Relaxed structures: Fm-3m CaTe(100) on I-42d CdSnAs2(110)

8 cells of CaTe(100) on 3 of CdSnAs2(110), with [01-1] along [1-10]; the film is strained by +0.0% and −3.8% in the plane and +0.8% along its normal. The learned potential PET-MAD placed the film on the substrate, for up to three pairs of terminations. DFT then relaxed up to 6 Å on each side of the interface, with the rest of the substrate held and the rest of the film rigid, and the same atoms of each slab alone.

The interface (66 As, 48 Ca, 33 Cd, 33 Sn and 48 Te atoms), relaxed in r2SCAN+rVV10:
228
Lattice="5.0674 7.0182 0 -17.1138 7.0182 0 0 0 56" pbc="T T F"
As -12.329 6.305 7.493
As -4.935 6.305 7.493
As 2.459 6.305 7.493
As -0.15 2.714 7.762
As -9.87 9.732 7.762
As -2.477 9.732 7.762
Cd -5.175 3.846 8.348
Cd 2.219 3.846 8.348
Cd -7.501 10.865 8.348
Sn -0.424 0.182 8.352
Sn -10.144 7.2 8.352
Sn -2.75 7.2 8.352
Cd -13.326 6.981 9.881
Cd -5.932 6.981 9.881
Cd 1.462 6.981 9.881
Sn -8.587 3.55 10.011
Sn -1.194 3.55 10.011
As -8.466 6.177 10.043
As -1.072 6.177 10.043
Sn -10.914 10.568 10.011
As -10.792 13.195 10.043
As -3.648 2.615 10.083
As -13.368 9.633 10.083
As -5.974 9.633 10.083
Cd -0.014 0.013 12.229
As 0.027 2.658 12.181
Sn -4.882 3.5 12.21
Sn 2.511 3.5 12.21
As -12.229 6.132 12.183
As -4.835 6.132 12.183
As 2.559 6.132 12.183
Cd -9.734 7.031 12.229
Cd -2.34 7.031 12.229
As -9.693 9.677 12.181
As -2.299 9.677 12.181
Sn -7.209 10.518 12.21
As -3.656 2.616 14.341
As -13.376 9.634 14.341
As -5.983 9.634 14.341
Cd -8.557 3.509 14.36
Cd -1.163 3.509 14.36
As -8.494 6.157 14.38
As -1.1 6.157 14.38
Sn -13.417 7.018 14.36
Sn -6.023 7.018 14.36
Sn 1.371 7.018 14.36
Cd -10.883 10.527 14.36
As -10.82 13.175 14.38
Sn 0 0 16.525
As 0.041 2.616 16.544
Cd -4.86 3.509 16.525
Cd 2.534 3.509 16.525
As -12.191 6.157 16.505
As -4.797 6.157 16.505
As 2.597 6.157 16.505
Sn -9.72 7.018 16.525
Sn -2.326 7.018 16.525
As -9.68 9.634 16.544
As -2.286 9.634 16.544
Cd -7.186 10.527 16.525
As -3.634 2.648 18.708
Sn -8.557 3.509 18.689
Sn -1.163 3.509 18.689
As -8.516 6.125 18.669
As -1.123 6.125 18.669
Cd -13.417 7.018 18.689
Cd -6.023 7.018 18.689
Cd 1.371 7.018 18.689
As -13.354 9.666 18.708
As -5.96 9.666 18.708
Sn -10.883 10.527 18.689
As -10.843 13.143 18.669
As 0.063 2.648 20.833
As -9.657 9.666 20.833
As -2.263 9.666 20.833
Cd 0 0 20.853
Sn -4.86 3.509 20.853
Sn 2.534 3.509 20.853
As -12.213 6.125 20.872
As -4.82 6.125 20.872
As 2.574 6.125 20.872
Cd -9.72 7.018 20.853
Cd -2.326 7.018 20.853
Sn -7.186 10.527 20.853
As -3.656 2.616 22.997
Cd -8.557 3.509 23.017
Cd -1.163 3.509 23.017
As -8.494 6.157 23.036
As -1.1 6.157 23.036
Sn -13.417 7.018 23.017
Sn -6.023 7.018 23.017
Sn 1.371 7.018 23.017
As -13.376 9.634 22.997
As -5.983 9.634 22.997
Cd -10.883 10.527 23.017
As -10.82 13.175 23.036
As -4.76 6.112 25.085
As 2.661 6.087 25.11
As -2.274 9.629 25.139
Cd -7.259 10.584 25.139
As 0.088 2.598 25.174
Cd -4.878 3.489 25.16
As -12.236 6.215 25.219
Sn -9.741 7.035 25.171
Sn -2.332 7.034 25.15
Sn -11.99 14.009 25.226
As -9.751 9.665 25.26
Cd -14.502 10.443 25.283
Sn -1.235 3.556 27.218
As -8.417 6.108 27.216
Cd -5.934 6.988 27.234
Cd 1.366 7.002 27.168
As -5.915 9.606 27.213
As -3.666 2.624 27.332
Sn -8.559 3.509 27.254
As -1.132 6.16 27.278
Sn -10.878 10.495 27.511
As -10.803 13.149 27.455
Cd -13.317 6.958 27.564
As -13.4 9.651 27.63
Cd -0.445 0.225 29.154
Cd -9.813 6.976 29.232
Sn -5.02 3.744 29.272
Sn 2.131 3.929 29.34
Cd -2.57 7.05 29.307
Sn -7.119 10.566 29.287
As -2.328 9.705 29.414
As -0.24 2.851 29.51
As -5.044 6.269 29.536
As 2.191 6.447 29.571
As -9.552 9.605 29.603
As -12.189 6.071 29.765
Te -5.813 9.47 31.909
Te -4.47 3.146 32.156
Ca -1.342 3.625 32.334
Te -8.274 5.936 32.318
Te -1.949 6.721 32.326
Ca -2.662 9.882 32.322
Ca -5.158 6.337 32.385
Ca 1.187 7.062 32.357
Te 1.766 3.974 32.523
Ca -11.367 5.533 32.519
Ca -8.889 8.991 32.502
Te -0.796 0.558 32.57
Te -11.904 8.563 32.585
Ca -14.867 7.955 32.695
Ca -12.31 11.566 32.69
Te -9.339 12.012 32.69
Te -2.58 9.815 35.545
Ca -4.545 3.231 35.632
Te -1.471 3.681 35.589
Ca -8.209 5.878 35.564
Te -5.101 6.316 35.578
Ca -2 6.742 35.575
Te 1.076 7.189 35.6
Ca -0.892 0.605 35.696
Ca 1.634 4.104 35.716
Te -11.268 5.411 35.696
Ca -11.831 8.5 35.697
Te -8.723 8.928 35.684
Ca -5.678 9.393 35.656
Ca -9.306 12.005 35.74
Te -14.924 8.069 35.778
Te -12.411 11.573 35.774
Te -0.902 0.605 38.857
Te -4.547 3.237 38.857
Ca -1.458 3.675 38.857
Te 1.631 4.114 38.857
Ca -11.282 5.43 38.857
Te -8.192 5.869 38.857
Ca -5.103 6.307 38.857
Te -2.014 6.746 38.857
Ca 1.076 7.185 38.857
Ca -14.927 8.062 38.857
Te -11.837 8.501 38.857
Ca -8.748 8.939 38.857
Te -5.659 9.378 38.857
Ca -2.569 9.816 38.857
Ca -12.393 11.571 38.857
Te -9.304 12.01 38.857
Ca -0.902 0.605 42.063
Ca -4.547 3.237 42.063
Te -1.458 3.675 42.063
Ca 1.631 4.114 42.063
Te -11.282 5.43 42.063
Ca -8.192 5.869 42.063
Te -5.103 6.307 42.063
Ca -2.014 6.746 42.063
Te 1.076 7.185 42.063
Te -14.927 8.062 42.063
Ca -11.837 8.501 42.063
Te -8.748 8.939 42.063
Ca -5.659 9.378 42.063
Te -2.569 9.816 42.063
Te -12.393 11.571 42.063
Ca -9.304 12.01 42.063
Te -0.899 0.61 45.231
Te -4.544 3.241 45.231
Te 1.635 4.119 45.231
Te -8.189 5.873 45.231
Te -2.01 6.75 45.231
Te -11.834 8.505 45.231
Te -5.655 9.382 45.231
Te -9.3 12.014 45.231
Ca -1.453 3.678 45.287
Ca -11.277 5.433 45.287
Ca -5.098 6.31 45.287
Ca 1.081 7.187 45.287
Ca -14.922 8.065 45.287
Ca -8.743 8.942 45.287
Ca -2.564 9.819 45.287
Ca -12.388 11.574 45.287
Ca -0.897 0.609 48.338
Ca -4.542 3.241 48.338
Ca 1.636 4.118 48.338
Ca -8.188 5.873 48.338
Ca -2.009 6.75 48.338
Ca -11.832 8.505 48.338
Ca -5.654 9.382 48.338
Ca -9.299 12.014 48.338
Te -1.453 3.682 48.518
Te -11.277 5.436 48.518
Te -5.098 6.313 48.518
Te 1.081 7.191 48.518
Te -14.922 8.068 48.518
Te -8.743 8.945 48.518
Te -2.564 9.823 48.518
Te -12.388 11.577 48.518

The strained slab of Fm-3m CaTe(100) alone (48 Ca and 48 Te atoms), relaxed in r2SCAN+rVV10:
96
Lattice="5.0674 7.0182 0 -17.1138 7.0182 0 0 0 30.24" pbc="T T F"
Te -0.902 0.605 7.069
Te -4.547 3.236 7.064
Te 1.633 4.114 7.063
Te -8.194 5.869 7.063
Te -2.014 6.746 7.062
Te -11.836 8.501 7.065
Te -5.66 9.377 7.063
Te -9.302 12.01 7.065
Ca -1.457 3.673 7.246
Ca -11.281 5.429 7.245
Ca -5.103 6.305 7.245
Ca 1.075 7.182 7.246
Ca -14.924 8.06 7.246
Ca -8.747 8.941 7.243
Ca -2.569 9.815 7.244
Ca -12.39 11.569 7.247
Ca -0.901 0.602 10.286
Ca -4.547 3.231 10.288
Te -1.457 3.675 10.349
Ca 1.632 4.111 10.289
Te -11.282 5.43 10.348
Ca -8.192 5.865 10.287
Te -5.104 6.305 10.349
Ca -2.014 6.741 10.288
Te 1.075 7.183 10.349
Te -14.926 8.062 10.348
Ca -11.837 8.498 10.289
Te -8.749 8.939 10.348
Ca -5.659 9.374 10.288
Te -2.569 9.814 10.349
Te -12.391 11.569 10.35
Ca -9.304 12.007 10.289
Te -0.903 0.601 13.517
Te -4.548 3.233 13.517
Ca -1.459 3.672 13.517
Te 1.63 4.111 13.517
Ca -11.283 5.426 13.517
Te -8.193 5.865 13.517
Ca -5.104 6.304 13.517
Te -2.015 6.742 13.517
Ca 1.075 7.181 13.517
Ca -14.928 8.058 13.517
Te -11.838 8.497 13.517
Ca -8.749 8.936 13.517
Te -5.66 9.374 13.517
Ca -2.57 9.813 13.517
Ca -12.394 11.567 13.517
Te -9.305 12.006 13.517
Ca -0.903 0.601 16.724
Ca -4.548 3.233 16.724
Te -1.459 3.672 16.724
Ca 1.63 4.111 16.724
Te -11.283 5.426 16.724
Ca -8.193 5.865 16.724
Te -5.104 6.304 16.724
Ca -2.015 6.742 16.724
Te 1.075 7.181 16.724
Te -14.928 8.058 16.724
Ca -11.838 8.497 16.724
Te -8.749 8.936 16.724
Ca -5.66 9.374 16.724
Te -2.57 9.813 16.724
Te -12.394 11.567 16.724
Ca -9.305 12.006 16.724
Te -0.9 0.606 19.891
Te -4.545 3.238 19.891
Ca -1.454 3.675 19.948
Te 1.634 4.115 19.891
Ca -11.278 5.429 19.948
Te -8.19 5.87 19.891
Ca -5.099 6.306 19.948
Te -2.011 6.747 19.891
Ca 1.08 7.184 19.948
Ca -14.923 8.061 19.948
Te -11.835 8.501 19.891
Ca -8.744 8.938 19.948
Te -5.656 9.379 19.891
Ca -2.565 9.816 19.948
Ca -12.389 11.57 19.948
Te -9.301 12.01 19.891
Ca -0.899 0.605 22.999
Ca -4.544 3.237 22.999
Ca 1.635 4.114 22.999
Ca -8.189 5.869 22.999
Ca -2.01 6.746 22.999
Ca -11.834 8.501 22.999
Ca -5.655 9.378 22.999
Ca -9.3 12.01 22.999
Te -1.454 3.678 23.179
Te -11.278 5.433 23.179
Te -5.099 6.31 23.179
Te 1.079 7.187 23.179
Te -14.923 8.064 23.179
Te -8.744 8.942 23.179
Te -2.566 9.819 23.179
Te -12.389 11.574 23.179
